Relaxed structures: R-3m RbNdO2(10-14) on C2/c Bi2Se3O10(100)

2 cells of RbNdO2(10-14) on 1 of Bi2Se3O10(100), with [1-210] along [010]; the film is strained by +3.6% and +2.1% in the plane and −1.8% along its normal. The learned potential PET-MAD placed the film on the substrate, for up to three pairs of terminations. DFT then relaxed up to 6 Å on each side of the interface, with the rest of the substrate held and the rest of the film rigid, and the same atoms of each slab alone.

The interface (12 Bi, 14 Nd, 88 O, 14 Rb and 18 Se atoms), relaxed in r2SCAN+rVV10:
146
Lattice="7.4169 0 0 0 8.0286 0 0 0 53.76" pbc="T T F"
O 2.731 4.581 6.615
O 4.825 6.294 7.138
Se 4.048 4.921 7.472
O 5.055 3.587 7.686
O 6.053 1.399 8.903
Se 0.421 3.93 9.027
Se 6.616 7.856 9.068
O 3.583 4.991 9.151
O 0.79 5.569 9.283
Bi 4.644 2.897 9.867
O 1.562 3.025 9.908
Bi 2.533 6.809 9.97
O 5.446 7.113 10.079
O 6.557 3.883 10.242
O 0.48 0.028 10.273
O 2.877 0.779 11.536
O 4.517 4.747 11.715
O 5.398 1.629 11.784
O 2.052 5.735 11.759
Bi 0.954 1.98 11.855
Bi 6.289 6.097 11.921
O 2.705 3.248 12.535
Se 4.204 0.907 12.724
O 4.59 7.267 12.724
Se 3.153 4.854 12.773
O 0.087 3.872 13.193
O 7.329 7.886 13.193
O 1.726 1.313 14.306
O 5.691 5.327 14.306
Se 6.581 3.958 14.565
Se 0.836 7.972 14.565
O 5.691 2.588 14.824
O 1.726 6.603 14.824
O 7.329 0.029 15.938
O 0.087 4.043 15.938
O 4.645 0.603 16.41
Se 3.155 2.959 16.354
O 2.772 4.617 16.41
Se 4.262 6.973 16.354
Bi 6.337 1.843 17.219
Bi 1.079 5.857 17.219
O 1.956 2.198 17.314
O 5.461 6.212 17.314
O 4.435 3.033 17.568
O 2.982 7.047 17.568
O 6.691 3.907 18.829
O 0.726 7.921 18.829
O 5.665 0.728 19.083
O 1.752 4.742 19.083
Bi 2.629 1.083 19.179
Bi 4.788 5.097 19.179
O 0.937 2.323 19.987
Se 0.554 3.981 20.043
O 6.48 6.337 19.987
Se 6.863 7.996 20.043
O 3.621 2.897 20.46
O 3.796 6.911 20.46
O 1.982 0.337 21.573
O 5.434 4.352 21.573
Se 4.545 2.982 21.832
Se 2.872 6.997 21.832
O 5.434 1.613 22.091
O 1.982 5.627 22.091
O 3.621 3.068 23.205
O 3.796 7.082 23.205
Se 0.574 2.09 23.616
Se 6.926 6.05 23.684
O 6.534 7.72 23.71
O 0.978 3.715 23.839
Bi 4.836 0.845 24.495
Bi 2.736 4.976 24.507
O 5.716 5.317 24.614
O 1.635 1.25 24.659
O 6.584 2.229 24.656
O 0.806 6.138 24.88
O 4.598 2.995 26.129
O 3.284 6.816 26.209
O 2.199 3.891 26.417
Bi 6.528 3.978 26.405
O 5.698 7.852 26.387
Bi 1.051 0.279 26.561
O 2.917 1.374 27.211
O 0.09 2.078 27.171
Se 3.319 3.033 27.36
Se 4.526 7.046 27.363
O 5.189 5.519 27.646
O 6.091 3.1 28.83
O 0.316 0.51 29.006
O 1.462 3.155 29.003
Se 0.096 2.195 29.058
O 7.382 2.236 30.825
Rb 5.725 7.726 30.81
Rb 2.235 0.003 30.911
Nd 5.482 4.007 31.143
O 3.723 2.539 31.242
Nd 1.992 4.076 31.208
O 3.751 5.576 31.328
O 0.02 5.454 31.389
O 1.892 4.188 33.524
O 5.598 4.176 33.482
Rb 0.046 1.684 33.653
Nd 0.039 5.758 33.708
Rb 3.781 1.753 33.783
Nd 3.761 5.788 33.764
O 1.909 7.346 33.95
O 5.602 7.343 33.948
O 0.046 5.865 36.114
O 3.755 5.865 36.114
Rb 1.898 3.522 36.349
Rb 5.607 3.522 36.349
Nd 1.899 7.53 36.344
Nd 5.607 7.53 36.344
O 0.041 1.171 36.577
O 3.75 1.171 36.577
O 1.901 7.629 38.714
O 5.609 7.629 38.714
Nd 0.045 1.266 38.944
Nd 3.753 1.266 38.944
Rb 0.044 5.285 38.948
Rb 3.752 5.285 38.948
O 1.896 2.935 39.177
O 5.604 2.935 39.177
O 0.046 1.364 41.314
O 3.755 1.364 41.314
Nd 1.899 3.029 41.544
Nd 5.607 3.029 41.544
Rb 1.898 7.049 41.548
Rb 5.607 7.049 41.548
O 0.041 4.698 41.776
O 3.75 4.698 41.776
O 1.901 3.236 43.986
O 5.609 3.236 43.986
Rb 0.046 0.88 44.182
Rb 3.754 0.88 44.182
Nd 0.041 4.835 44.237
Nd 3.749 4.835 44.237
O 1.895 6.474 44.447
O 5.603 6.474 44.447
O 0.045 5.095 46.599
O 3.753 5.095 46.599
Nd 1.892 6.778 46.768
Nd 5.601 6.778 46.768
O 0.04 0.216 46.868
O 3.748 0.216 46.868
Rb 1.904 2.699 47.039
Rb 5.612 2.699 47.039

The strained slab of R-3m RbNdO2(10-14) alone (14 Nd, 28 O and 14 Rb atoms), relaxed in r2SCAN+rVV10:
56
Lattice="7.4169 0 0 0 8.0286 0 0 0 30.24" pbc="T T F"
Rb 1.889 8.024 7.122
Rb 5.598 8.019 7.121
O 0.033 2.54 7.29
O 3.74 2.54 7.29
Nd 1.886 3.987 7.441
Nd 5.595 3.986 7.441
O 0.032 5.639 7.536
O 3.741 5.639 7.536
O 1.887 4.258 9.69
O 5.595 4.257 9.691
Rb 0.034 1.794 9.931
Rb 3.742 1.796 9.932
Nd 0.032 5.877 9.883
Nd 3.74 5.877 9.883
O 1.887 7.436 10.116
O 5.595 7.436 10.116
O 0.034 5.959 12.289
O 3.742 5.959 12.289
Rb 1.886 3.615 12.523
Rb 5.594 3.615 12.523
Nd 1.887 7.624 12.519
Nd 5.595 7.624 12.519
O 0.029 1.264 12.752
O 3.737 1.264 12.752
O 1.888 7.722 14.889
O 5.596 7.722 14.889
Nd 0.032 1.359 15.119
Nd 3.741 1.359 15.119
Rb 0.032 5.379 15.123
Rb 3.74 5.379 15.123
O 1.883 3.028 15.351
O 5.591 3.028 15.351
O 0.034 1.458 17.488
O 3.742 1.458 17.488
Nd 1.887 3.123 17.719
Nd 5.595 3.123 17.719
Rb 1.886 7.143 17.723
Rb 5.594 7.143 17.723
O 0.029 4.792 17.951
O 3.737 4.792 17.951
O 1.888 3.33 20.16
O 5.597 3.33 20.16
Rb 0.034 0.974 20.356
Rb 3.742 0.974 20.356
Nd 0.029 4.928 20.412
Nd 3.737 4.928 20.412
O 1.882 6.568 20.621
O 5.591 6.568 20.621
O 0.032 5.189 22.774
O 3.741 5.189 22.774
Nd 1.88 6.871 22.942
Nd 5.588 6.871 22.942
O 0.027 0.31 23.043
O 3.736 0.31 23.043
Rb 1.891 2.792 23.213
Rb 5.6 2.792 23.213
